Relaxed crystal structures

BaAuSn3 (I4mm), relaxed in PBE:
{"group": "I4mm", "cell": {"a": 5.099, "c": 11.306}, "sites": [["Ba", "2a", 0, 0, 0], ["Au", "2a", 0, 0, 0.3569], ["Sn", "2a", 0, 0, 0.5999], ["Sn", "4b", 0, 0.5, 0.2486]]}

CsIr2AsP (I4mm), relaxed in PBE:
{"group": "I4mm", "cell": {"a": 4.013, "c": 14.77}, "sites": [["Cs", "2a", 0, 0, 0], ["P", "2a", 0, 0, 0.3435], ["As", "2a", 0, 0, 0.6628], ["Ir", "4b", 0, 0.5, 0.2614]]}

LaAuAl3 (I4mm), relaxed in PBE:
{"group": "I4mm", "cell": {"a": 4.38, "c": 10.988}, "sites": [["La", "2a", 0, 0, 0], ["Au", "2a", 0, 0, 0.3615], ["Al", "2a", 0, 0, 0.5908], ["Al", "4b", 0, 0.5, 0.2383]]}

CsIr2PS (I4mm), relaxed in PBE:
{"group": "I4mm", "cell": {"a": 3.958, "c": 14.356}, "sites": [["Cs", "2a", 0, 0, 0], ["P", "2a", 0, 0, 0.342], ["S", "2a", 0, 0, 0.6586], ["Ir", "4b", 0, 0.5, 0.2517]]}

BaPdSi3 (I4mm), relaxed in PBE:
{"group": "I4mm", "cell": {"a": 4.423, "c": 10.26}, "sites": [["Ba", "2a", 0, 0, 0], ["Pd", "2a", 0, 0, 0.3537], ["Si", "2a", 0, 0, 0.6121], ["Si", "4b", 0, 0.5, 0.2445]]}

CsRh2AsP (I4mm), relaxed in PBE:
{"group": "I4mm", "cell": {"a": 3.994, "c": 14.804}, "sites": [["Cs", "2a", 0, 0, 0], ["P", "2a", 0, 0, 0.3407], ["As", "2a", 0, 0, 0.6628], ["Rh", "4b", 0, 0.5, 0.2602]]}

CsRh2SbAs (I4mm), relaxed in PBE:
{"group": "I4mm", "cell": {"a": 4.126, "c": 15.603}, "sites": [["Cs", "2a", 0, 0, 0], ["As", "2a", 0, 0, 0.3523], ["Sb", "2a", 0, 0, 0.6667], ["Rh", "4b", 0, 0.5, 0.2697]]}

CsRh2BiSb (I4mm), relaxed in PBE:
{"group": "I4mm", "cell": {"a": 4.258, "c": 16.218}, "sites": [["Cs", "2a", 0, 0, 0], ["Sb", "2a", 0, 0, 0.3523], ["Bi", "2a", 0, 0, 0.6593], ["Rh", "4b", 0, 0.5, 0.261]]}

BaIrSi3 (I4mm), relaxed in PBE:
{"group": "I4mm", "cell": {"a": 4.4, "c": 10.087}, "sites": [["Ba", "2a", 0, 0, 0], ["Ir", "2a", 0, 0, 0.3494], ["Si", "2a", 0, 0, 0.5954], ["Si", "4b", 0, 0.5, 0.2449]]}

CsPd2BiSb (I4mm), relaxed in PBE:
{"group": "I4mm", "cell": {"a": 4.867, "c": 13.497}, "sites": [["Cs", "2a", 0, 0, 0], ["Sb", "2a", 0, 0, 0.3363], ["Bi", "2a", 0, 0, 0.6641], ["Pd", "4b", 0, 0.5, 0.2582]]}

CsPd2PbSn (I4mm), relaxed in PBE:
{"group": "I4mm", "cell": {"a": 4.893, "c": 12.927}, "sites": [["Cs", "2a", 0, 0, 0], ["Sn", "2a", 0, 0, 0.3389], ["Pb", "2a", 0, 0, 0.6569], ["Pd", "4b", 0, 0.5, 0.2564]]}

RbRh2BiSb (I4mm), relaxed in PBE:
{"group": "I4mm", "cell": {"a": 4.255, "c": 15.381}, "sites": [["Rb", "2a", 0, 0, 0], ["Sb", "2a", 0, 0, 0.3585], ["Bi", "2a", 0, 0, 0.6544], ["Rh", "4b", 0, 0.5, 0.2621]]}
